Relaxed structures: Ia-3 Y2O3(110) on P-4m2 CdZnTe2(100) [zincblende (110)]

2 cells of Y2O3(110) on 6 of CdZnTe2(100), with [001] along [021]; the film is strained by +4.4% and +2.5% in the plane and −2.5% along its normal. The learned potential PET-MAD placed the film on the substrate, for up to three pairs of terminations. DFT then relaxed up to 6 Å on each side of the interface, with the rest of the substrate held and the rest of the film rigid, and the same atoms of each slab alone.

The interface (30 Cd, 120 O, 60 Te, 80 Y and 30 Zn atoms), relaxed in r2SCAN+rVV10:
320
Lattice="8.861 6.3806 0 -8.861 12.7613 0 0 0 53.76" pbc="T T F"
Te -2.219 4.465 7.27
Te 2.211 4.465 7.27
Te -6.65 10.846 7.27
Te -2.219 10.846 7.27
Te 2.211 10.846 7.27
Te -2.219 17.226 7.27
Cd -0.004 5.92 7.989
Cd 4.427 5.92 7.989
Cd -4.434 12.3 7.989
Cd -0.004 12.3 7.989
Cd 4.427 12.3 7.989
Cd -0.004 18.681 7.989
Te -0.003 1.747 9.635
Zn -2.218 3.23 9.576
Zn 2.213 3.23 9.576
Te -4.434 8.128 9.635
Te -0.003 8.128 9.635
Te 4.427 8.128 9.635
Zn -6.648 9.61 9.576
Zn -2.218 9.61 9.576
Zn 2.213 9.61 9.576
Te -4.434 14.508 9.635
Te -0.003 14.508 9.635
Zn -2.218 15.991 9.576
Cd 0 0 11.839
Te -2.215 4.653 11.839
Te 2.215 4.653 11.839
Cd -4.431 6.381 11.839
Cd 0 6.381 11.839
Cd 4.43 6.381 11.839
Te -6.646 11.034 11.839
Te -2.215 11.034 11.839
Te 2.215 11.034 11.839
Cd -4.43 12.761 11.839
Cd 0 12.761 11.839
Te -2.215 17.414 11.839
Te 0 1.727 14.055
Zn -2.215 3.19 14.055
Zn 2.215 3.19 14.055
Te -4.431 8.108 14.055
Te 0 8.108 14.055
Te 4.431 8.108 14.055
Zn -6.646 9.571 14.055
Zn -2.215 9.571 14.055
Zn 2.215 9.571 14.055
Te -4.43 14.489 14.055
Te 0 14.489 14.055
Zn -2.215 15.952 14.055
Cd 0 0 16.27
Te -2.215 4.653 16.27
Te 2.215 4.653 16.27
Cd -4.431 6.381 16.27
Cd 0 6.381 16.27
Cd 4.43 6.381 16.27
Te -6.646 11.034 16.27
Te -2.215 11.034 16.27
Te 2.215 11.034 16.27
Cd -4.43 12.761 16.27
Cd 0 12.761 16.27
Te -2.215 17.414 16.27
Te 0 1.727 18.485
Zn -2.215 3.19 18.485
Zn 2.215 3.19 18.485
Te -4.431 8.108 18.485
Te 0 8.108 18.485
Te 4.431 8.108 18.485
Zn -6.646 9.571 18.485
Zn -2.215 9.571 18.485
Zn 2.215 9.571 18.485
Te -4.43 14.489 18.485
Te 0 14.489 18.485
Zn -2.215 15.952 18.485
Cd 0 0 20.7
Te -2.215 4.653 20.7
Te 2.215 4.653 20.7
Cd -4.431 6.381 20.7
Cd 0 6.381 20.7
Cd 4.43 6.381 20.7
Te -6.646 11.034 20.7
Te -2.215 11.034 20.7
Te 2.215 11.034 20.7
Cd -4.43 12.761 20.7
Cd 0 12.761 20.7
Te -2.215 17.414 20.7
Zn -2.169 15.872 22.82
Zn 2.21 15.868 22.815
Te 0.008 1.795 22.858
Te -4.393 8.111 22.904
Te -0.001 8.127 22.913
Te 4.356 8.153 22.883
Zn 6.603 9.566 22.892
Te -4.431 14.495 22.886
Zn 2.227 3.236 22.96
Zn -2.189 9.615 22.996
Zn 2.168 9.714 23.029
Te 0.016 14.391 22.997
Te 6.641 4.885 24.77
Te -6.605 11.094 24.931
Cd 0.078 0.067 25.03
Cd 4.213 6.371 25.01
Te -2.289 4.638 25.113
Cd -0.057 6.4 25.113
Cd -4.303 12.711 25.058
Cd 4.264 12.737 25.082
Te 2.086 4.602 25.262
Te -2.154 10.991 25.327
Cd 0.126 12.665 25.289
Te 2.248 10.884 25.376
Zn -2.145 15.812 26.514
Zn 2.181 15.52 26.571
Zn 6.625 8.96 26.659
Te -4.349 14.657 27.063
Te -0.002 1.49 27.435
Te 0.026 8.027 27.377
Te -4.468 8.053 27.36
Zn 2.095 3.063 27.534
Te 4.705 7.454 27.536
Te -0.086 14.59 27.49
Zn -2.269 9.621 27.715
Zn 2.803 8.89 28.549
O 2.024 3.576 29.409
O -2.036 10.415 29.506
O 3.845 10.128 29.625
Y 2.261 5.774 29.82
O 1.903 13.02 29.876
O -4.777 13.286 29.874
Y 2.102 15.243 29.925
Y 4.033 12.383 30.024
O 1.878 8.073 30.13
Y -0.263 9.171 30.122
Y -4.647 15.503 30.08
Y -0.3 18.75 30.084
O 6.818 7.308 30.217
O -7.244 11.102 30.164
Y -2.759 12.657 30.163
O -2.73 5.277 30.349
Y 6.061 9.4 30.252
O -2.587 14.906 30.325
O 4.157 5.107 30.42
O -4.782 8.304 30.529
Y -6.018 12.492 31.422
O 1.026 5.365 31.527
O -1.41 8.094 31.551
Y 2.873 9.462 31.634
O -1.405 17.625 31.593
O 0.698 0.698 31.657
Y 1.075 3.02 31.703
Y 5.587 6.23 31.707
Y -3.361 9.38 31.739
O 0.652 10.253 31.749
O 0.935 14.922 31.696
O -1.159 3.409 31.846
O -3.842 11.589 31.846
Y 1.042 12.584 31.797
O -1.204 12.92 31.845
Y -1.316 5.719 31.932
O 4.927 8.58 31.935
O -5.683 14.934 31.925
O 3.242 11.658 31.991
Y -1.279 15.319 31.989
O 4.114 5.332 33.327
O -4.71 8.54 33.332
O 2.092 8.294 33.387
Y -0.184 8.899 33.439
O -6.74 11.494 33.381
Y -0.146 18.491 33.399
O -2.841 5.145 33.536
O -2.872 14.702 33.535
Y 1.932 5.981 33.601
Y 6.379 9.183 33.618
Y -2.515 12.361 33.592
Y 1.919 15.573 33.634
O 6.687 6.845 33.677
O -2.178 10.005 33.681
Y 3.985 3.063 33.822
O 1.673 3.683 33.797
Y 4.002 12.645 33.84
O -0.296 6.657 33.871
O 1.747 13.278 33.874
O -0.293 16.269 33.929
Y 5.093 6.212 35.204
Y -3.768 9.402 35.204
O -1.108 3.504 35.262
O 0.567 9.902 35.258
O -8.293 13.092 35.258
O -1.108 13.075 35.262
Y -1.702 5.766 35.43
O 5.011 8.619 35.368
Y 2.761 8.993 35.423
O -3.85 11.809 35.368
Y -6.1 12.183 35.423
Y -1.702 15.337 35.43
O 3.171 11.276 35.482
O -5.69 14.466 35.482
Y 0.965 2.575 35.646
O 5.257 3.924 35.594
O 2.874 6.598 35.589
O -3.604 7.114 35.594
O -5.987 9.788 35.589
Y 0.965 12.146 35.646
O -0.406 6.863 36.944
O -0.406 16.434 36.944
O 6.355 6.592 37.021
Y 6.524 8.984 37.029
O -2.506 9.782 37.021
Y -2.337 12.174 37.029
O 2.066 3.917 37.154
O 2.066 13.487 37.154
O -2.655 4.895 37.349
Y -0.295 9.192 37.251
Y 4.137 12.381 37.251
O -2.655 14.466 37.349
Y -4.724 15.571 37.251
Y -0.295 18.763 37.251
Y 1.746 6.208 37.473
O 1.916 8.601 37.48
O -6.945 11.792 37.48
Y 1.746 15.779 37.473
O -0.184 1.948 37.557
O -0.184 11.518 37.557
Y -1.551 6.237 38.856
O 5.396 8.594 38.914
O 3.012 11.268 38.907
O -3.465 11.784 38.914
O -5.849 14.459 38.907
Y -1.551 15.808 38.856
O 5.099 3.918 39.021
O -3.762 7.108 39.021
Y 1.113 3.042 39.072
Y 5.512 6.198 39.079
O 3.259 6.573 39.134
Y -3.349 9.389 39.079
O -5.602 9.764 39.134
Y 1.113 12.613 39.072
O 0.518 5.307 39.24
O -1.157 8.481 39.244
O 0.518 14.877 39.24
O -1.157 18.052 39.244
Y 3.177 8.976 39.298
Y -5.684 12.167 39.298
O -0.307 2.135 40.591
O -0.307 11.706 40.591
O -2.316 5.117 40.664
Y 4.267 12.135 40.674
O -2.316 14.688 40.664
Y -4.594 15.325 40.674
O 1.59 8.34 40.818
O -7.271 11.53 40.818
Y 1.921 5.998 40.902
Y 6.35 9.192 40.901
Y -2.511 12.383 40.901
Y 1.921 15.569 40.902
O 2.251 3.659 40.986
O 2.251 13.23 40.986
Y 8.435 6.248 41.127
O 6.156 6.885 41.138
Y -0.426 9.439 41.127
O -2.705 10.075 41.138
O 4.146 9.867 41.212
O -4.715 13.057 41.212
Y 0.65 3.012 42.498
O -3.852 6.747 42.549
O 3.35 6.695 42.546
O -5.511 9.885 42.546
Y 0.65 12.583 42.498
O -3.852 16.318 42.549
O 0.578 5.453 42.667
Y -1.663 5.808 42.69
Y 2.717 8.978 42.717
Y -6.144 12.168 42.717
O 0.578 15.024 42.667
Y -1.663 15.379 42.69
O -1.256 8.082 42.761
O -1.256 17.653 42.761
O 0.828 0.723 42.868
O -1.578 3.394 42.909
Y 5.424 5.755 42.898
Y -3.438 8.945 42.898
O 0.828 10.294 42.868
O -1.578 12.965 42.909
O 1.97 3.449 44.244
O 4.012 10.131 44.249
O 1.969 13.02 44.244
O -4.849 13.321 44.249
Y 2.113 5.848 44.342
Y 2.113 15.419 44.342
O 6.537 7.089 44.465
O -2.323 10.279 44.465
O 1.807 8.103 44.64
O -7.054 11.293 44.64
Y 4.158 12.425 44.607
Y -4.703 15.615 44.607
Y -0.234 9.148 44.655
Y -0.234 18.719 44.655
O -2.483 5.429 44.758
O -2.483 14.999 44.758
O 4.271 5.192 44.926
O -4.59 8.382 44.926
Y 6.207 9.395 44.885
Y -2.653 12.585 44.885
O 0.802 0.861 46.045
O 0.802 10.432 46.045
O 0.953 5.399 46.141
Y 2.93 9.594 46.064
Y -5.931 12.785 46.064
O 0.953 14.97 46.141
Y 1.119 3 46.203
Y 5.596 6.281 46.197
O -1.541 8.007 46.222
Y -3.265 9.471 46.197
Y 1.119 12.571 46.203
O -1.541 17.578 46.222
O -1.117 3.539 46.337
O -1.117 13.11 46.337
Y -1.099 5.768 46.373
O 4.759 8.299 46.399
O -4.102 11.489 46.399
Y -1.099 15.339 46.373
O 3.226 11.772 46.493
O -5.635 14.962 46.493

The strained slab of Ia-3 Y2O3(110) alone (120 O and 80 Y atoms), relaxed in r2SCAN+rVV10:
200
Lattice="8.861 6.3806 0 -8.861 12.7613 0 0 0 30.24" pbc="T T F"
O 4.046 10.127 6.74
O -4.815 13.318 6.74
O 1.931 3.508 6.805
O 1.931 13.079 6.805
Y 2.167 5.69 6.965
O 6.818 7.324 7.006
O -2.043 10.514 7.006
Y 2.167 15.261 6.965
O 1.589 7.929 7.075
Y -0.319 9.182 7.132
O -7.272 11.12 7.076
Y 4.082 12.295 7.116
Y -4.779 15.486 7.116
Y -0.319 18.753 7.132
O 4.17 5.155 7.345
O -2.623 5.37 7.313
O -4.691 8.345 7.345
Y 6.075 9.446 7.272
Y -2.786 12.636 7.272
O -2.623 14.94 7.313
Y 2.835 9.333 8.414
Y -6.026 12.523 8.414
O -1.407 8.09 8.588
O -1.407 17.661 8.588
O 0.668 0.677 8.688
O 0.967 5.367 8.684
Y 5.557 6.259 8.681
Y -3.304 9.45 8.681
O 0.668 10.248 8.688
O 0.967 14.938 8.684
Y 1.048 3.007 8.776
Y 1.048 12.578 8.776
O -1.19 3.409 8.892
O 4.934 8.503 8.917
O -3.927 11.694 8.917
O -1.19 12.98 8.892
Y -1.302 5.748 8.993
O 3.209 11.642 8.987
O -5.652 14.833 8.987
Y -1.302 15.319 8.993
O 4.125 5.349 10.3
O -4.736 8.54 10.3
O 2.104 8.305 10.372
Y -0.159 8.919 10.43
O -6.757 11.495 10.372
Y -0.159 18.49 10.43
O -2.862 5.154 10.551
Y 1.923 6.002 10.649
Y 6.345 9.186 10.629
Y -2.516 12.376 10.629
O -2.862 14.725 10.551
Y 1.923 15.573 10.649
O 6.68 6.849 10.678
O -2.18 10.039 10.678
Y 3.988 3.07 10.846
Y 3.988 12.641 10.846
O 1.723 3.696 10.86
O -0.304 6.698 10.926
O 1.723 13.267 10.86
O -0.303 16.269 10.926
Y 5.091 6.221 12.214
Y -3.77 9.411 12.214
O -1.11 3.513 12.272
O 0.565 9.911 12.269
O -8.296 13.101 12.269
O -1.11 13.084 12.272
Y -1.704 5.775 12.44
O 5.009 8.628 12.378
Y 2.759 9.002 12.434
O -3.852 11.818 12.378
Y -6.102 12.192 12.434
Y -1.704 15.346 12.44
O 3.169 11.285 12.493
O -5.692 14.476 12.493
O 5.255 3.933 12.604
O 2.872 6.607 12.6
O -3.606 7.123 12.604
O -5.989 9.797 12.6
Y 0.963 2.584 12.656
Y 0.963 12.155 12.656
O 6.353 6.601 14.032
O -0.408 6.872 13.954
Y 6.522 8.993 14.04
O -2.508 9.791 14.032
Y -2.339 12.184 14.04
O -0.408 16.443 13.954
O 2.064 3.926 14.165
O 2.064 13.496 14.165
Y -0.297 9.201 14.261
Y 4.135 12.39 14.262
Y -4.726 15.58 14.262
Y -0.297 18.772 14.261
O -2.658 4.904 14.359
O -2.658 14.475 14.359
Y 1.744 6.217 14.484
O 1.914 8.61 14.49
O -6.947 11.801 14.49
Y 1.744 15.788 14.484
O -0.186 1.957 14.568
O -0.186 11.527 14.568
Y -1.553 6.246 15.867
O 5.394 8.603 15.925
O 3.01 11.278 15.918
O -3.467 11.793 15.925
O -5.851 14.468 15.918
Y -1.553 15.817 15.867
O 5.096 3.927 16.032
O -3.764 7.117 16.032
Y 1.11 3.051 16.083
Y 5.51 6.207 16.09
O 3.257 6.582 16.145
Y -3.351 9.398 16.09
O -5.604 9.773 16.145
Y 1.11 12.622 16.083
O 0.516 5.316 16.25
O -1.159 8.49 16.255
Y 3.175 8.985 16.309
Y -5.686 12.176 16.309
O 0.516 14.887 16.25
O -1.159 18.061 16.255
O -0.309 2.144 17.601
O -0.309 11.715 17.601
O -2.318 5.126 17.675
Y 4.265 12.144 17.685
O -2.318 14.697 17.675
Y -4.596 15.334 17.685
O 1.588 8.349 17.829
O -7.273 11.539 17.829
Y 1.919 6.007 17.912
Y 6.347 9.201 17.912
Y -2.514 12.392 17.912
Y 1.919 15.578 17.912
O 2.249 3.668 17.996
O 2.249 13.239 17.996
Y 8.433 6.258 18.137
O 6.154 6.894 18.148
Y -0.428 9.448 18.137
O -2.707 10.084 18.148
O 4.144 9.876 18.223
O -4.717 13.066 18.223
Y 0.648 3.021 19.508
Y 0.648 12.592 19.508
O 3.348 6.704 19.557
O -3.854 6.756 19.56
O -5.513 9.894 19.557
O -3.854 16.327 19.56
O 0.576 5.462 19.678
Y -1.665 5.817 19.701
Y 2.715 8.987 19.728
Y -6.146 12.177 19.728
O 0.576 15.033 19.678
Y -1.665 15.388 19.701
O -1.258 8.091 19.772
O -1.258 17.662 19.772
O 0.826 0.732 19.879
O -1.58 3.403 19.919
Y 5.421 5.764 19.909
Y -3.44 8.954 19.909
O 0.826 10.303 19.879
O -1.58 12.974 19.919
O 1.967 3.458 21.255
O 4.01 10.14 21.259
O 1.967 13.029 21.255
O -4.851 13.33 21.259
Y 2.111 5.857 21.352
Y 2.111 15.428 21.352
O 6.535 7.098 21.475
O -2.326 10.289 21.475
Y 4.156 12.434 21.618
Y -4.705 15.624 21.618
O 1.805 8.112 21.651
Y -0.236 9.157 21.665
O -7.056 11.302 21.651
Y -0.236 18.728 21.665
O -2.485 5.438 21.768
O -2.485 15.009 21.768
O 4.269 5.201 21.937
O -4.592 8.392 21.937
Y 6.205 9.404 21.896
Y -2.656 12.595 21.896
O 0.8 0.87 23.056
Y 2.928 9.604 23.075
O 0.8 10.441 23.056
Y -5.933 12.794 23.075
Y 1.117 3.009 23.214
O 0.951 5.408 23.152
Y 5.594 6.29 23.208
O -1.543 8.016 23.232
Y -3.267 9.48 23.208
Y 1.117 12.58 23.214
O 0.951 14.979 23.152
O -1.543 17.587 23.232
O -1.119 3.548 23.348
O -1.119 13.119 23.348
Y -1.101 5.777 23.384
O 4.757 8.308 23.41
O -4.104 11.498 23.41
Y -1.101 15.348 23.384
O 3.224 11.781 23.504
O -5.637 14.971 23.504

The interface (30 Cd, 120 O, 60 Te, 80 Y and 30 Zn atoms), relaxed in r2SCAN+rVV10:
320
Lattice="8.861 6.3806 0 -8.861 12.7613 0 0 0 53.76" pbc="T T F"
Te -0.002 1.645 7.213
Te -4.432 8.025 7.213
Te -0.002 8.025 7.213
Te 4.429 8.025 7.213
Te -4.432 14.406 7.213
Te -0.002 14.406 7.213
Zn 2.212 2.778 8.002
Zn -2.218 9.159 8.002
Zn 2.212 9.159 8.002
Zn 6.643 9.159 8.002
Zn -2.218 15.539 8.002
Zn 2.212 15.539 8.002
Cd 0.002 0.088 9.557
Cd -4.429 6.468 9.557
Cd 0.002 6.468 9.557
Cd 4.432 6.468 9.557
Cd -4.429 12.849 9.557
Cd 0.001 12.849 9.557
Te -2.216 4.718 9.727
Te 2.215 4.718 9.727
Te -6.646 11.098 9.727
Te -2.216 11.098 9.727
Te 2.215 11.098 9.727
Te -2.216 17.479 9.727
Te 0 1.727 11.882
Zn -2.215 3.19 11.882
Zn 2.215 3.19 11.882
Te -4.431 8.108 11.882
Te 0 8.108 11.882
Te 4.431 8.108 11.882
Zn -6.646 9.571 11.882
Zn -2.215 9.571 11.882
Zn 2.215 9.571 11.882
Te -4.43 14.489 11.882
Te 0 14.489 11.882
Zn -2.215 15.952 11.882
Cd 0 0 14.097
Te -2.215 4.653 14.097
Te 2.215 4.653 14.097
Cd -4.431 6.381 14.097
Cd 0 6.381 14.097
Cd 4.43 6.381 14.097
Te -6.646 11.034 14.097
Te -2.215 11.034 14.097
Te 2.215 11.034 14.097
Cd -4.43 12.761 14.097
Cd 0 12.761 14.097
Te -2.215 17.414 14.097
Te 0 1.727 16.312
Zn -2.215 3.19 16.312
Zn 2.215 3.19 16.312
Te -4.431 8.108 16.312
Te 0 8.108 16.312
Te 4.431 8.108 16.312
Zn -6.646 9.571 16.312
Zn -2.215 9.571 16.312
Zn 2.215 9.571 16.312
Te -4.43 14.489 16.312
Te 0 14.489 16.312
Zn -2.215 15.952 16.312
Cd 0 0 18.528
Te -2.215 4.653 18.528
Te 2.215 4.653 18.528
Cd -4.431 6.381 18.528
Cd 0 6.381 18.528
Cd 4.43 6.381 18.528
Te -6.646 11.034 18.528
Te -2.215 11.034 18.528
Te 2.215 11.034 18.528
Cd -4.43 12.761 18.528
Cd 0 12.761 18.528
Te -2.215 17.414 18.528
Te 0 1.727 20.743
Zn -2.215 3.19 20.743
Zn 2.215 3.19 20.743
Te -4.431 8.108 20.743
Te 0 8.108 20.743
Te 4.431 8.108 20.743
Zn -6.646 9.571 20.743
Zn -2.215 9.571 20.743
Zn 2.215 9.571 20.743
Te -4.43 14.489 20.743
Te 0 14.489 20.743
Zn -2.215 15.952 20.743
Te 2.22 11.1 22.844
Te 2.25 4.636 22.941
Cd -4.33 6.303 22.882
Cd 0.004 6.301 22.863
Te -6.719 11.096 22.924
Te -2.209 11.135 22.861
Te -2.21 17.465 22.925
Te -2.167 4.533 23.047
Cd 4.437 6.436 23.042
Cd -4.477 12.801 22.974
Cd 0.012 12.842 23.024
Cd -0.043 0.15 23.116
Te -4.431 8.242 24.91
Te 0.056 8.179 24.984
Zn -2.169 9.598 24.974
Zn 2.314 9.624 25
Zn 2.101 3.158 25.141
Zn 2.077 15.976 25.087
Te -4.452 14.536 25.218
Zn -2.22 16.07 25.157
Te 4.455 8.11 25.323
Te -0.105 14.479 25.3
Zn -2.099 3.084 25.362
Te 0.054 1.556 25.552
Cd -0.049 5.954 26.526
Cd -4.5 12.195 26.644
Cd 4.5 12.529 26.623
Te 2.225 11.133 27.092
Te 2.228 4.631 27.316
Te -2.211 10.788 27.291
Te -2.193 17.526 27.344
Te -6.49 10.504 27.494
Cd -0.163 12.631 27.473
Te -2.272 4.661 27.555
Cd 4.288 6.508 27.678
Cd -8.453 12.373 28.161
O -0.241 13.182 29.603
O 4.599 7.298 29.727
O -7.178 13.382 29.661
O -0.287 3.496 29.946
Y 0.021 15.418 29.903
Y -0.105 5.715 29.986
O 1.861 10.174 29.956
Y 1.848 2.855 30.111
Y -2.513 9.242 30.141
Y 6.387 5.993 30.191
O -0.599 7.96 30.201
O -4.261 10.568 30.218
Y 1.969 12.377 30.165
O -0.415 17.687 30.187
Y 3.887 9.532 30.251
Y -5.013 12.659 30.323
O 4.057 11.803 30.357
O -4.914 14.917 30.411
O 1.897 5.204 30.511
O 1.938 14.751 30.463
Y 0.623 9.355 31.491
O 5.237 4.942 31.623
O -3.618 8.123 31.64
Y -8.215 12.674 31.63
O -1.202 15.008 31.618
O -1.271 5.405 31.748
O -1.516 10.323 31.715
Y 3.306 6.27 31.774
O 7.291 7.113 31.79
Y -5.491 9.488 31.753
Y -1.138 12.655 31.77
Y -1.17 3.053 31.86
O 2.792 8.478 31.927
O 5.444 9.809 31.907
O -3.375 13.031 31.914
Y -3.494 5.811 32.044
O -6.148 11.814 31.984
O 0.974 11.796 32.005
Y -3.517 15.348 32.013
O 1.029 2.12 32.052
O 1.936 5.404 33.369
O -0.098 8.357 33.44
O 1.91 14.968 33.376
O -0.114 17.929 33.437
Y 6.471 5.768 33.499
Y -2.362 8.978 33.46
O 3.782 11.577 33.589
O -5.055 14.771 33.599
Y -0.288 6.055 33.693
O 4.474 6.879 33.733
Y 4.134 9.232 33.658
O -4.386 10.095 33.728
Y -4.7 12.431 33.681
Y -0.278 15.616 33.667
Y 1.79 3.123 33.898
O -0.467 3.759 33.926
Y 1.775 12.699 33.89
O -0.527 13.322 33.87
O -2.505 16.293 33.945
O -2.508 6.755 33.978
Y 2.883 6.27 35.262
O 7.218 6.77 35.316
Y -5.978 9.46 35.262
O 5.543 9.943 35.32
O -1.643 9.96 35.316
O -3.318 13.133 35.32
O 2.801 8.677 35.426
O -6.06 11.867 35.426
O 0.961 1.764 35.54
Y -3.912 5.825 35.488
Y 0.551 9.051 35.482
O 0.961 11.334 35.54
Y -8.31 12.242 35.482
Y -3.912 15.396 35.488
O 0.664 6.656 35.647
O 0.664 16.227 35.647
Y -1.245 2.633 35.704
O 3.047 3.982 35.652
Y -1.245 12.204 35.704
O 3.047 13.553 35.652
O -2.616 6.921 37.002
O -2.616 16.492 37.002
O 4.144 6.65 37.08
Y 4.313 9.042 37.088
O -4.717 9.841 37.08
Y -4.548 12.233 37.088
O -0.144 3.975 37.213
O -0.144 13.546 37.213
Y 1.927 2.868 37.309
Y 6.356 6.06 37.309
Y -2.505 9.25 37.309
Y 1.927 12.439 37.309
O 3.995 11.334 37.407
O -4.866 14.525 37.407
Y -0.465 6.266 37.531
O -0.294 8.66 37.538
Y -0.465 15.838 37.531
O -0.295 18.231 37.538
O 6.467 8.386 37.616
O -2.394 11.577 37.616
Y -3.761 6.295 38.914
Y -3.761 15.866 38.914
O 0.802 1.756 38.966
O 3.186 8.652 38.972
O 0.802 11.327 38.966
O -5.675 11.842 38.972
Y -1.098 3.1 39.13
O 2.888 3.976 39.079
Y 3.302 6.257 39.137
Y -5.559 9.447 39.137
Y -1.098 12.671 39.13
O 2.888 13.547 39.079
O 1.049 6.632 39.192
O 1.049 16.203 39.192
O 5.494 5.349 39.302
O -1.692 5.365 39.298
O -3.367 8.539 39.302
O -1.692 14.936 39.298
Y 0.966 9.035 39.357
Y -7.895 12.225 39.357
O 6.344 8.574 40.649
O -2.517 11.764 40.649
Y 2.057 2.622 40.733
O 4.335 11.556 40.722
Y 2.057 12.193 40.733
O -4.526 14.747 40.722
O -0.62 8.398 40.877
O -0.62 17.969 40.877
O 0.041 3.717 41.044
Y -0.289 6.057 40.96
Y 4.139 9.251 40.96
Y -4.722 12.441 40.96
O 0.041 13.288 41.044
Y -0.289 15.628 40.96
Y 6.225 6.307 41.185
O 3.946 6.943 41.196
Y -2.636 9.497 41.185
O -4.915 10.134 41.196
O 1.936 9.925 41.27
O -6.925 13.115 41.27
Y -1.56 3.07 42.556
O 2.799 3.615 42.608
O 1.14 6.753 42.604
Y -1.56 12.641 42.556
O 2.799 13.186 42.608
O 1.14 16.324 42.604
O -1.632 5.511 42.725
Y -3.873 5.866 42.749
O -1.632 15.082 42.725
Y -3.873 15.437 42.749
O 5.395 4.95 42.82
O -3.466 8.14 42.82
Y 0.507 9.036 42.775
Y -8.354 12.226 42.775
O 7.479 7.162 42.927
O -1.382 10.352 42.927
Y 3.213 5.813 42.956
Y -5.648 9.004 42.956
O 5.072 9.833 42.967
O -3.789 13.023 42.967
O -0.241 3.507 44.302
O 1.802 10.189 44.307
O -0.241 13.078 44.302
O -7.059 13.38 44.307
Y -0.098 5.906 44.4
Y -0.098 15.477 44.4
O 4.327 7.147 44.523
O -4.534 10.338 44.523
Y 1.948 2.912 44.666
Y 6.417 6.016 44.713
O -0.403 8.161 44.699
Y -2.444 9.206 44.713
Y 1.948 12.483 44.666
O -0.403 17.732 44.699
O 4.168 11.868 44.816
O -4.693 15.058 44.816
Y 3.997 9.454 44.944
Y -4.864 12.644 44.944
O 2.061 5.25 44.985
O 2.061 14.821 44.985
O 7.453 7.3 46.103
Y 0.719 9.653 46.123
O -1.408 10.49 46.103
Y -8.142 12.843 46.123
O -1.257 5.457 46.2
O -1.257 15.028 46.2
Y -1.091 3.058 46.261
O 5.11 4.875 46.28
Y 3.386 6.339 46.256
O -3.751 8.065 46.28
Y -5.475 9.529 46.256
Y -1.091 12.629 46.261
Y -3.309 5.827 46.431
O 5.534 9.978 46.395
O -3.327 13.168 46.395
Y -3.309 15.397 46.431
O 2.549 8.357 46.457
O -6.312 11.547 46.457
O 1.015 2.259 46.551
O 1.015 11.83 46.551
